Relaxed structures from a DFT study of an O vacancy holding one H in amorphous InGaZnO4 (cooled at 270 K/ps)

They can include metastable forms and reference structures, such as a clean host or a free molecule. Learned potentials proposed many of the starting structures, and made any amorphous part.

A periodic cell (Ga24HIn24O95Zn24, charge +1), relaxed in r2SCAN:
168
Lattice="12.9055 0 0 0 12.9055 0 0 0 12.9055" pbc="T T T"
O 6.124 9.711 0.129
Zn 11.998 1.78 0.237
O 0.715 0.776 0.305
Ga 4.13 2.831 0.344
In 10.229 7.637 0.325
Zn 10.98 11.189 0.288
O 2.913 10.056 0.509
Zn 1.343 11.52 0.569
In 0.45 6.98 0.696
O 10.823 5.608 0.841
In 3.697 6.412 0.764
O 12.636 10.555 0.863
O 5.544 12.509 0.889
O 1.027 4.956 0.984
O 8.056 3.915 1.052
O 9.208 11.354 1.203
O 8.501 8.604 1.262
O 10.573 2.382 1.45
In 9.299 0.55 1.595
O 5.493 2.824 1.6
Zn 9.8 4.243 1.67
O 11.747 7.878 1.847
Ga 1.528 1.198 1.91
O 3.032 2.339 2
O 4.59 7.956 2.004
In 6.52 8.764 2.032
O 1.896 7.741 2.099
Ga 3.118 9.168 2.121
Ga 6.801 3.903 2.314
O 1.938 12.387 2.296
Zn 12.25 9.679 2.513
O 3.605 5.324 2.564
In 1.901 4.125 2.699
Zn 6.375 12.123 2.683
O 0.544 2.451 2.842
Zn 9.078 9.96 2.764
O 6.577 5.616 2.878
O 11.066 0.206 2.968
O 7.786 0.535 3.013
Zn 10.86 6.667 3.13
O 7.143 10.38 3.279
In 4.74 2.021 3.369
In 11.454 2.223 3.42
O 9.516 5.244 3.369
O 3.658 10.092 3.568
In 4.764 6.609 3.748
O 10.729 10.23 3.809
O 6.718 2.916 3.935
Ga 8.003 6.396 3.873
O 9.298 7.827 3.886
O 0.621 9.361 3.915
O 4.827 12.891 3.865
O 6.571 7.791 4.013
In 2.847 11.895 4.048
In 1.35 7.412 4.073
Ga 11.068 11.96 4.383
O 9.542 2.28 4.559
O 11.659 3.964 4.564
O 1.565 5.183 4.555
O 12.261 6.844 4.606
Ga 7.835 1.457 4.676
O 3.207 7.747 4.949
O 4.176 3.107 5.074
O 2.309 0.526 5.336
Ga 12.731 5.204 5.302
O 12.747 11.861 5.253
In 9.704 4.279 5.371
In 6.934 9.305 5.37
O 7.898 5.358 5.482
In 10.381 8.478 5.542
Ga 0.416 10.127 5.532
O 4.782 5.654 5.551
Zn 5.427 12.169 5.611
Ga 3.559 9.392 5.721
In 6.158 4.07 5.757
O 10.115 12.7 5.752
O 7.234 12.827 5.781
Zn 3.018 4.765 5.904
O 5.17 10.3 5.892
O 2.168 10.596 5.906
Zn 3.429 1.805 6.236
O 8.778 9.807 6.169
Ga 0.848 0.063 6.346
Zn 10.631 1.517 6.277
O 12.658 1.553 6.313
O 7.203 2.369 6.424
O 10.098 6.647 6.644
O 12.036 9.342 6.59
In 8.732 11.737 6.936
O 0.126 4.738 7.033
O 6.717 7.924 7.039
O 4.687 0.475 7.141
O 10.292 3.167 7.064
Ga 0.495 2.919 7.237
O 2.349 3.083 7.255
Zn 8.116 6.181 7.31
In 4.944 6.75 7.448
Ga 6.549 1.085 7.565
O 3.024 5.861 7.642
O 3.579 8.62 7.615
O 6.226 5.109 7.67
O 1.477 12.619 8.074
Zn 2.055 7.505 8.158
Zn 11.008 6.898 8.277
Zn 11.338 10.008 8.26
O 10.174 11.451 8.421
O 7.581 12.708 8.435
Ga 3.372 12.842 8.374
O 0.311 6.979 8.61
Zn 2.958 4.281 8.791
O 8.58 4.621 8.812
O 6.296 10.246 8.839
O 12.65 3.074 8.917
Ga 0.145 5.124 8.945
Ga 7.03 8.483 8.871
Zn 6.666 3.884 9.044
O 3.483 11.13 8.982
O 6.184 2.022 9.133
In 10.263 3.42 9.078
O 8.399 7.243 9.051
Ga 4.48 9.57 9.057
O 11.076 8.496 9.39
O 5.373 7.78 9.459
O 11.287 5.296 9.551
O 3.28 1.096 9.792
In 1.525 11.152 9.804
Ga 7 11.67 9.846
O 10.815 1.424 9.946
O 4.454 3.966 9.89
O 1.566 4.818 10.063
Ga 4.695 2.157 10.233
O 1.438 9.125 10.198
O 12.283 11.156 10.193
Ga 12.686 1.909 10.349
Ga 8.332 5.758 10.265
Zn 12.789 7.941 10.319
In 10.375 12.254 10.294
Zn 9.515 8.371 10.509
H 12.184 10.427 10.829
O 6.93 4.738 10.944
O 7.502 8.867 10.886
O 8.486 11.586 10.95
O 4.315 9.541 11.017
O 5.802 12.316 11.108
Zn 5.047 5.244 11.23
O 9.583 3.564 11.252
Ga 1.756 0.909 11.416
O 9.436 6.555 11.487
Ga 5.784 8.402 11.504
Zn 9.712 1.7 11.693
In 11.113 5.061 11.74
Zn 2.598 8.792 11.731
O 2.27 12.015 11.655
O 12.467 3.271 11.798
O 12.173 7.007 11.884
O 5.397 2.114 11.963
In 1.654 4.22 12.02
O 2.656 2.341 12.144
O 10.204 9.484 12.099
Zn 7.703 3.46 12.185
O 5.252 6.858 12.264
O 10.765 0.16 12.394
O 2.194 7.067 12.373
Ga 6.378 0.603 12.475
In 4.507 11.166 12.457
In 8.21 10.18 12.553
O 8.059 1.309 12.701
O 3.766 4.564 12.655

A periodic cell (Ga24HIn24O95Zn24, charge +1), relaxed in HSE06:
168
Lattice="12.9055 0 0 0 12.9055 0 0 0 12.9055" pbc="T T T"
O 6.158 9.707 0.131
Zn 11.972 1.752 0.209
O 0.708 0.783 0.32
Ga 4.122 2.837 0.342
In 10.222 7.619 0.323
Zn 10.999 11.216 0.264
O 2.943 10.082 0.523
Zn 1.34 11.528 0.584
In 0.466 6.986 0.69
O 10.749 5.592 0.786
In 3.703 6.42 0.755
O 12.631 10.567 0.892
O 5.516 12.501 0.913
O 1.031 4.965 0.972
O 8.074 3.799 1.087
O 9.231 11.341 1.199
O 8.504 8.588 1.26
O 10.57 2.34 1.457
In 9.262 0.524 1.648
O 5.461 2.843 1.624
Zn 9.822 4.214 1.69
O 11.746 7.843 1.827
Ga 1.525 1.212 1.911
O 3.027 2.348 2.014
O 4.599 7.964 2.007
In 6.536 8.743 2.018
O 1.887 7.758 2.106
Ga 3.122 9.165 2.12
Ga 6.794 3.885 2.324
O 1.931 12.408 2.31
O 3.601 5.354 2.548
Zn 12.24 9.648 2.515
In 1.911 4.129 2.671
Zn 9.068 9.976 2.745
Zn 6.344 12.112 2.7
O 0.54 2.462 2.833
O 6.611 5.611 2.852
O 11.044 0.19 2.988
O 7.76 0.506 3.054
Zn 10.881 6.677 3.175
O 7.122 10.358 3.264
In 4.733 2.021 3.38
In 11.462 2.19 3.403
O 9.546 5.226 3.373
O 3.6 10.089 3.584
In 4.782 6.604 3.731
O 10.704 10.228 3.825
O 6.714 2.911 3.941
Ga 8.027 6.382 3.868
O 9.312 7.807 3.895
O 0.574 9.309 3.942
O 4.806 12.902 3.888
O 6.585 7.775 3.998
In 2.837 11.902 4.044
In 1.363 7.391 4.068
Ga 11.054 11.951 4.405
O 9.533 2.245 4.548
O 1.6 5.122 4.541
O 11.659 3.891 4.59
O 12.324 6.755 4.575
Ga 7.821 1.443 4.696
O 3.206 7.734 4.944
O 4.195 3.09 5.091
In 9.694 4.216 5.339
Ga 12.77 5.126 5.275
In 6.888 9.309 5.341
O 12.737 11.854 5.266
O 2.312 0.497 5.357
O 7.928 5.338 5.468
O 4.809 5.65 5.523
Ga 0.386 10.112 5.532
In 10.305 8.553 5.558
Zn 5.409 12.18 5.643
Ga 3.531 9.39 5.71
In 6.176 4.073 5.759
O 10.104 12.698 5.765
O 7.217 12.832 5.806
Zn 3.051 4.743 5.887
O 5.141 10.3 5.864
O 2.132 10.573 5.912
O 8.706 9.847 6.146
Zn 3.43 1.789 6.24
Zn 10.661 1.508 6.291
Ga 0.857 0.032 6.365
O 12.674 1.525 6.36
O 7.182 2.366 6.427
O 11.987 9.363 6.587
O 10.094 6.745 6.651
In 8.711 11.755 6.942
O 0.15 4.71 7.023
O 6.696 7.94 7.016
O 10.248 3.155 7.061
O 4.686 0.478 7.175
Ga 0.519 2.895 7.261
O 2.362 3.052 7.281
Zn 8.148 6.229 7.263
In 4.957 6.751 7.424
Ga 6.545 1.095 7.588
O 6.24 5.126 7.648
O 3.064 5.832 7.627
O 3.576 8.61 7.611
Zn 2.073 7.456 8.119
O 1.493 12.611 8.09
Zn 11.081 6.945 8.242
Zn 11.354 10.046 8.28
O 10.151 11.468 8.409
O 7.561 12.707 8.449
Ga 3.379 12.84 8.411
O 0.33 6.96 8.606
Zn 2.968 4.264 8.8
O 8.591 4.661 8.802
Ga 7.012 8.509 8.848
O 6.283 10.254 8.848
O 12.644 3.076 8.918
Ga 0.146 5.103 8.939
Zn 6.672 3.919 9.039
O 8.419 7.329 8.994
O 3.474 11.12 8.993
O 6.21 2.05 9.149
In 10.248 3.441 9.064
Ga 4.47 9.566 9.062
O 5.372 7.786 9.443
O 11.114 8.516 9.396
O 11.291 5.294 9.532
O 3.305 1.099 9.812
In 1.523 11.163 9.814
O 10.763 1.472 9.937
O 4.473 3.961 9.896
Ga 7.008 11.662 9.864
O 1.565 4.806 10.064
O 12.272 11.163 10.112
Ga 4.722 2.154 10.249
Ga 8.342 5.87 10.175
O 1.419 9.159 10.243
Zn 12.81 7.936 10.325
In 10.37 12.296 10.258
Ga 12.643 1.923 10.357
Zn 9.545 8.41 10.502
H 12.168 10.438 10.743
O 6.929 4.89 10.891
O 7.503 8.857 10.883
O 8.521 11.532 10.916
O 4.334 9.543 11.027
O 5.837 12.3 11.15
Zn 5.015 5.273 11.215
O 9.577 3.565 11.265
Ga 1.724 0.917 11.441
O 9.444 6.569 11.449
Ga 5.798 8.406 11.502
O 2.219 12.025 11.647
Zn 9.613 1.689 11.721
In 11.118 5.072 11.711
Zn 2.601 8.832 11.748
O 12.449 3.284 11.797
O 12.203 6.973 11.882
O 5.37 2.08 11.99
In 1.637 4.206 12.017
O 10.211 9.457 12.118
O 2.627 2.348 12.17
Zn 7.832 3.851 12.185
O 10.809 0.145 12.297
O 5.246 6.874 12.268
O 2.21 7.105 12.397
Ga 6.381 0.606 12.523
In 8.235 10.174 12.547
In 4.556 11.146 12.481
O 3.755 4.569 12.65
O 8.104 1.116 12.791

A periodic cell (Ga24HIn24O95Zn24, charge +1), relaxed in r2SCAN:
168
Lattice="12.9055 0 0 0 12.9055 0 0 0 12.9055" pbc="T T T"
O 6.111 9.694 0.128
Zn 11.947 1.8 0.223
Zn 10.984 11.164 0.243
In 10.209 7.617 0.318
O 0.666 0.81 0.364
Ga 4.115 2.778 0.371
O 2.893 9.932 0.473
Zn 1.351 11.437 0.666
O 10.781 5.577 0.835
In 3.708 6.329 0.819
In 0.41 6.888 0.756
O 12.62 10.526 0.885
O 5.532 12.489 0.923
O 0.981 4.863 1.043
O 8.034 3.901 1.068
O 9.228 11.368 1.216
O 8.482 8.604 1.268
O 10.563 2.363 1.485
O 5.486 2.786 1.625
In 9.265 0.554 1.656
Zn 9.778 4.225 1.698
O 11.718 7.843 1.871
Ga 1.514 1.179 1.957
O 3.019 2.316 2.02
O 4.593 7.88 1.999
In 6.492 8.768 2.039
O 1.891 7.673 2.12
Ga 3.117 9.097 2.111
Ga 6.777 3.894 2.329
O 1.974 12.366 2.283
Zn 12.228 9.648 2.528
O 3.6 5.269 2.629
Zn 6.373 12.104 2.705
In 1.886 4.091 2.765
Zn 9.075 9.933 2.764
O 6.543 5.602 2.906
O 10.99 0.226 3.028
O 0.558 2.402 2.955
O 7.762 0.53 3.067
Zn 10.818 6.672 3.176
O 7.148 10.369 3.282
In 4.72 2.023 3.402
O 9.461 5.251 3.375
O 3.821 10.111 3.402
In 11.451 2.233 3.468
In 4.745 6.606 3.784
O 10.719 10.218 3.824
Ga 7.973 6.407 3.888
O 9.279 7.832 3.923
O 0.673 9.391 3.88
O 4.894 12.898 3.897
O 6.713 2.933 3.963
O 6.548 7.79 4.018
In 2.97 11.848 3.984
In 1.339 7.427 4.109
Ga 11.014 11.947 4.405
O 11.604 4.054 4.505
O 9.521 2.265 4.608
O 1.537 5.209 4.593
O 12.242 6.895 4.641
Ga 7.792 1.473 4.712
O 3.206 7.819 4.947
O 2.402 0.652 5.081
O 4.193 3.131 5.097
O 12.787 11.909 5.07
Ga 12.689 5.24 5.319
In 9.671 4.293 5.379
In 6.918 9.316 5.352
O 7.873 5.38 5.512
Ga 0.457 10.194 5.483
O 4.735 5.682 5.602
In 10.385 8.517 5.574
Zn 5.454 12.176 5.65
In 6.13 4.094 5.784
Ga 3.556 9.391 5.848
O 2.225 10.675 5.821
O 7.259 12.827 5.839
Ga 0.841 0.295 5.906
O 5.157 10.313 5.897
O 10.228 12.634 5.913
Zn 2.979 4.795 5.958
O 12.618 1.723 6.056
O 8.756 9.826 6.122
Zn 3.457 1.816 6.249
Zn 10.563 1.529 6.29
O 7.153 2.374 6.45
O 12.078 9.432 6.548
O 10.096 6.677 6.667
O 0.091 4.743 7.037
O 6.676 7.963 7.046
In 8.741 11.699 7.01
O 10.274 3.185 7.074
O 4.637 0.448 7.17
Ga 0.482 2.931 7.192
O 2.34 3.114 7.216
Zn 8.116 6.214 7.325
In 4.927 6.766 7.499
Ga 6.545 1.078 7.602
O 1.462 0.077 7.708
O 6.2 5.121 7.702
O 3.002 5.907 7.721
O 3.542 8.658 7.667
Zn 11.057 6.925 8.273
Zn 2.029 7.525 8.337
Zn 11.591 10.082 8.314
H 0.77 12.614 8.306
Ga 3.325 12.832 8.409
O 7.593 12.73 8.477
O 0.259 6.931 8.639
O 9.98 11.107 8.564
Zn 2.94 4.285 8.811
O 8.548 4.635 8.831
O 12.662 3.012 8.876
Ga 7.001 8.546 8.861
O 6.231 10.313 8.857
Ga 0.109 5.076 8.962
O 8.359 7.285 9.048
O 3.228 11.11 8.963
In 10.206 3.394 9.094
Zn 6.634 3.884 9.071
Ga 4.431 9.633 9.085
O 6.141 2.02 9.153
O 11.119 8.511 9.393
O 5.357 7.827 9.473
O 12.569 11.453 9.471
O 11.257 5.241 9.567
O 3.236 1.07 9.808
O 10.789 1.379 9.879
O 4.427 3.945 9.915
Ga 7.054 11.679 9.899
O 1.535 4.775 10.075
O 1.532 8.86 10.23
In 1.502 10.904 10.183
In 10.56 12.134 10.229
Ga 12.644 1.886 10.344
Ga 4.652 2.133 10.263
Ga 8.29 5.807 10.252
Zn 12.725 7.892 10.378
Zn 9.53 8.427 10.465
O 7.486 8.927 10.864
O 6.92 4.757 10.968
O 4.274 9.569 11.018
O 8.537 11.653 11.002
O 5.806 12.279 11.145
Zn 5.032 5.227 11.249
O 9.569 3.449 11.264
Ga 1.667 0.9 11.516
O 9.423 6.562 11.467
Ga 5.779 8.42 11.483
Zn 9.645 1.519 11.607
In 11.063 5.018 11.74
O 12.441 3.257 11.779
Zn 2.706 8.561 11.786
O 2.28 12.018 11.803
O 12.147 6.959 11.938
O 5.367 2.064 11.983
In 1.655 4.234 12.048
O 2.636 2.331 12.15
O 10.182 9.466 12.109
Zn 7.759 3.477 12.184
O 5.152 6.891 12.216
O 10.877 0.075 12.26
O 2.161 6.875 12.419
Ga 6.375 0.575 12.502
In 4.494 11.141 12.519
In 8.213 10.208 12.558
O 8.067 1.261 12.746
O 3.792 4.517 12.686

A periodic cell (Ga24HIn24O95Zn24, charge +1), relaxed in HSE06:
168
Lattice="12.9055 0 0 0 12.9055 0 0 0 12.9055" pbc="T T T"
O 6.137 9.69 0.134
Zn 11.945 1.802 0.213
Zn 10.99 11.174 0.217
In 10.211 7.603 0.318
O 0.661 0.816 0.379
Ga 4.111 2.788 0.373
O 2.935 9.977 0.528
In 0.432 6.899 0.749
Zn 1.35 11.448 0.683
O 10.734 5.569 0.795
In 3.729 6.344 0.807
O 12.612 10.545 0.907
O 5.528 12.484 0.921
O 0.99 4.876 1.022
O 8.031 3.841 1.088
O 9.227 11.375 1.19
O 8.495 8.598 1.268
O 10.554 2.345 1.477
O 5.461 2.801 1.647
In 9.244 0.551 1.66
Zn 9.773 4.223 1.697
O 11.722 7.816 1.854
Ga 1.512 1.192 1.961
O 3.015 2.326 2.038
O 4.604 7.9 2.013
In 6.522 8.737 2.024
O 1.881 7.693 2.132
Ga 3.121 9.095 2.141
Ga 6.77 3.885 2.339
O 1.974 12.387 2.299
Zn 12.216 9.625 2.527
O 3.6 5.298 2.606
In 1.896 4.099 2.731
Zn 9.059 9.978 2.736
Zn 6.362 12.103 2.704
O 0.545 2.421 2.929
O 6.57 5.599 2.901
O 10.973 0.223 3.024
O 7.752 0.522 3.065
Zn 10.836 6.682 3.214
O 7.121 10.353 3.259
In 4.718 2.021 3.413
In 11.448 2.215 3.435
O 9.484 5.237 3.381
O 3.701 10.064 3.529
In 4.762 6.595 3.771
O 10.689 10.231 3.818
Ga 7.994 6.393 3.898
O 9.293 7.809 3.941
O 0.62 9.342 3.911
O 4.867 12.896 3.901
O 6.711 2.923 3.967
O 6.562 7.778 4.01
In 2.941 11.869 3.998
In 1.339 7.402 4.105
Ga 11.005 11.951 4.402
O 11.602 3.985 4.531
O 9.514 2.236 4.597
O 1.564 5.145 4.574
O 12.29 6.809 4.619
Ga 7.786 1.456 4.713
O 3.19 7.765 4.961
O 2.383 0.638 5.112
O 4.213 3.11 5.111
O 12.772 11.906 5.079
In 9.66 4.235 5.348
Ga 12.724 5.165 5.295
In 6.884 9.308 5.341
O 7.904 5.359 5.513
Ga 0.427 10.184 5.484
O 4.772 5.668 5.574
In 10.319 8.575 5.591
Zn 5.447 12.175 5.663
In 6.151 4.088 5.789
Ga 3.533 9.397 5.76
O 2.185 10.663 5.836
O 7.251 12.827 5.827
Ga 0.835 0.263 5.949
Zn 3.015 4.765 5.931
O 5.142 10.307 5.881
O 10.21 12.641 5.898
O 12.633 1.699 6.115
O 8.698 9.86 6.104
Zn 10.594 1.53 6.288
Zn 3.455 1.802 6.257
O 7.136 2.36 6.449
O 12.034 9.443 6.541
O 10.088 6.773 6.692
O 0.114 4.729 7.034
O 6.667 7.965 7.038
In 8.728 11.72 6.994
O 10.236 3.18 7.071
O 4.637 0.443 7.191
Ga 0.508 2.92 7.22
O 2.355 3.091 7.241
Zn 8.151 6.235 7.314
In 4.941 6.763 7.468
Ga 6.533 1.083 7.617
O 3.531 8.653 7.635
O 1.467 0.056 7.739
O 6.205 5.123 7.687
O 3.041 5.871 7.684
Zn 2.044 7.481 8.218
Zn 11.113 6.968 8.257
Zn 11.591 10.111 8.316
H 0.77 12.595 8.331
Ga 3.332 12.821 8.435
O 9.988 11.157 8.529
O 7.558 12.707 8.463
O 0.296 6.935 8.643
Zn 2.953 4.277 8.816
O 8.56 4.66 8.83
O 12.665 3.025 8.886
Ga 6.973 8.545 8.858
O 6.206 10.3 8.867
Ga 0.122 5.077 8.961
O 8.351 7.32 9.042
O 3.218 11.103 8.988
In 10.212 3.424 9.079
Zn 6.643 3.905 9.068
Ga 4.404 9.614 9.08
O 6.166 2.033 9.166
O 11.146 8.539 9.401
O 12.575 11.509 9.437
O 5.332 7.823 9.459
O 11.274 5.251 9.556
O 3.263 1.069 9.819
O 10.771 1.414 9.864
O 4.442 3.941 9.922
Ga 7.051 11.658 9.896
O 1.544 4.774 10.079
Ga 8.299 5.847 10.226
In 1.478 10.948 10.189
In 10.558 12.175 10.185
Ga 12.629 1.899 10.348
Ga 4.675 2.133 10.268
O 1.484 8.939 10.334
Zn 12.742 7.909 10.392
Zn 9.546 8.433 10.459
O 7.474 8.922 10.864
O 6.93 4.808 10.951
O 4.285 9.567 11.033
O 8.553 11.613 10.966
O 5.829 12.269 11.161
O 9.577 3.462 11.254
Zn 5.033 5.235 11.251
O 9.437 6.573 11.446
Ga 1.651 0.905 11.543
Ga 5.779 8.424 11.486
Zn 9.622 1.525 11.601
In 11.075 5.031 11.722
O 12.434 3.268 11.779
Zn 2.69 8.625 11.826
O 2.253 12.028 11.81
O 12.174 6.933 11.939
O 5.352 2.048 12
In 1.652 4.224 12.043
O 10.181 9.443 12.122
O 10.893 0.069 12.196
O 2.618 2.337 12.178
Zn 7.813 3.601 12.178
O 5.183 6.893 12.234
O 2.19 6.923 12.45
Ga 6.38 0.577 12.512
In 8.225 10.197 12.54
In 4.531 11.13 12.524
O 3.786 4.524 12.684
O 8.086 1.197 12.763

A periodic cell (Ga24HIn24O95Zn24, charge +1), relaxed in r2SCAN:
168
Lattice="12.9055 0 0 0 12.9055 0 0 0 12.9055" pbc="T T T"
O 10.71 0.572 0.034
O 0.726 0.91 0.156
Zn 11.97 2.111 0.218
O 5.999 9.641 0.182
In 10.081 7.631 0.309
O 2.856 9.721 0.313
Ga 4.122 2.885 0.471
Zn 1.403 11.217 0.581
O 10.806 5.654 0.783
In 0.131 6.712 0.764
Zn 11.129 11.778 0.813
O 5.598 12.403 0.879
In 3.293 6.254 0.97
O 12.561 10.654 1.035
O 8.155 3.848 1.053
O 1.158 4.927 1.234
O 8.424 8.624 1.241
O 9.197 11.407 1.202
In 9.254 0.865 1.573
O 10.672 2.586 1.744
O 5.543 2.88 1.681
Ga 1.552 1.099 1.843
Zn 9.864 4.324 1.772
O 11.606 7.856 1.898
O 3.074 2.235 1.981
O 1.837 7.624 2.043
O 4.553 7.736 1.975
Ga 3.125 9.014 2.014
In 6.374 8.812 2.11
O 2.037 12.286 2.119
Ga 6.9 3.919 2.335
Zn 12.23 9.592 2.56
Zn 9.05 10.057 2.704
Zn 6.459 12.113 2.655
O 3.55 5.217 2.788
O 7.738 0.664 2.918
O 0.618 2.282 2.896
In 1.915 3.954 2.917
O 6.609 5.614 2.94
O 11.005 0.181 3.027
O 3.997 10.156 3.07
Zn 10.831 6.705 3.339
O 7.157 10.377 3.271
In 4.8 2 3.385
O 9.435 5.287 3.435
In 11.567 2.163 3.593
In 4.779 6.566 3.79
In 3.117 11.812 3.831
O 9.246 7.858 3.907
O 0.708 9.28 3.854
O 10.699 10.259 3.852
O 5.005 12.892 3.883
O 6.87 2.989 4.008
Ga 7.961 6.444 3.973
In 1.391 7.301 4.09
O 6.52 7.818 4.062
Ga 11.055 11.988 4.463
O 11.543 4.034 4.558
Ga 7.806 1.383 4.691
O 9.557 2.105 4.688
O 1.554 5.108 4.737
O 12.336 6.755 4.669
O 2.475 0.661 4.785
O 3.233 7.874 4.911
O 4.221 3.099 5.033
O 12.864 11.873 5.015
In 9.546 4.144 5.278
Ga 12.704 5.095 5.439
In 6.88 9.359 5.374
Ga 0.579 10.177 5.408
In 10.305 8.772 5.455
O 4.815 5.707 5.623
O 7.4 12.631 5.553
Ga 0.937 0.344 5.7
O 7.915 5.451 5.668
O 2.329 10.671 5.735
Zn 5.512 12.278 5.707
O 12.656 1.773 5.809
In 6.136 4.008 5.8
O 5.145 10.383 5.847
Ga 3.615 9.355 5.941
Zn 3.084 4.818 6.013
O 8.686 9.928 6.08
O 10.441 12.587 6.112
Zn 3.381 1.813 6.168
Zn 10.684 1.565 6.371
O 7.028 2.175 6.449
O 12.17 9.408 6.485
O 10.281 7.07 6.687
In 8.697 11.8 6.989
O 9.99 3.154 7.108
O 6.74 7.929 7.135
O 4.59 0.499 7.243
O 2.412 3.251 7.182
O 12.858 4.454 7.167
Ga 0.63 2.638 7.317
Zn 8.48 6.534 7.312
O 1.628 0.704 7.405
In 5.138 6.587 7.605
O 5.587 4.546 7.728
Ga 6.337 1.204 7.819
O 3.094 6.059 7.804
O 3.761 8.731 7.763
Zn 11.583 7.67 7.878
Zn 11.648 10.467 8.004
Ga 3.086 0.118 8.374
O 7.42 12.733 8.426
Zn 2.207 7.606 8.503
O 9.851 10.911 8.462
O 0.33 6.999 8.589
O 12.348 2.115 8.655
Zn 2.994 4.363 8.779
O 8.23 5.002 8.773
O 6.208 10.277 8.828
O 0.037 11.742 8.763
Ga 0.043 5.19 8.883
O 3.046 11.287 8.943
In 9.888 3.741 9.005
O 8.668 7.619 9.026
Ga 7.087 8.579 8.966
Ga 4.359 9.986 9.011
Ga 12.166 0.424 9.106
Zn 6.449 3.949 9.274
O 6.001 2.027 9.405
O 11.502 8.962 9.447
O 11.255 5.199 9.575
O 6.075 7.063 9.667
O 2.997 1.111 9.947
O 1.382 4.521 9.887
Ga 6.948 11.697 9.885
O 4.286 4.025 10.111
O 1.743 8.765 10.105
O 10.8 0.121 10.223
Ga 7.837 6.166 10.221
In 1.392 10.848 10.23
Ga 4.437 2.232 10.428
Zn 9.985 8.069 10.357
Zn 12.903 7.94 10.461
In 10.293 10.998 10.46
O 4.344 9.548 10.822
O 7.352 8.945 10.935
O 9.59 3.166 11.004
O 6.867 4.747 11.115
O 8.363 11.635 11.065
O 5.677 12.276 11.084
Zn 9.634 1.158 11.396
Zn 4.994 5.339 11.386
O 9.26 6.492 11.439
H 0.042 10.83 11.393
Ga 5.719 8.421 11.54
Ga 2.096 0.877 11.744
In 10.939 5.001 11.672
Zn 2.844 8.25 11.686
O 11.942 7.117 11.875
O 10.042 9.437 11.86
O 2.503 11.994 11.894
In 1.551 4.364 11.985
O 5.161 1.951 12.103
O 2.653 2.538 12.109
Zn 7.858 3.383 12.134
O 12.463 3.634 12.071
O 4.571 7.118 12.092
O 1.823 6.651 12.282
Ga 6.321 0.549 12.445
O 7.978 1.336 12.53
In 4.459 11.09 12.501
In 8.132 10.18 12.618
O 3.838 4.603 12.808
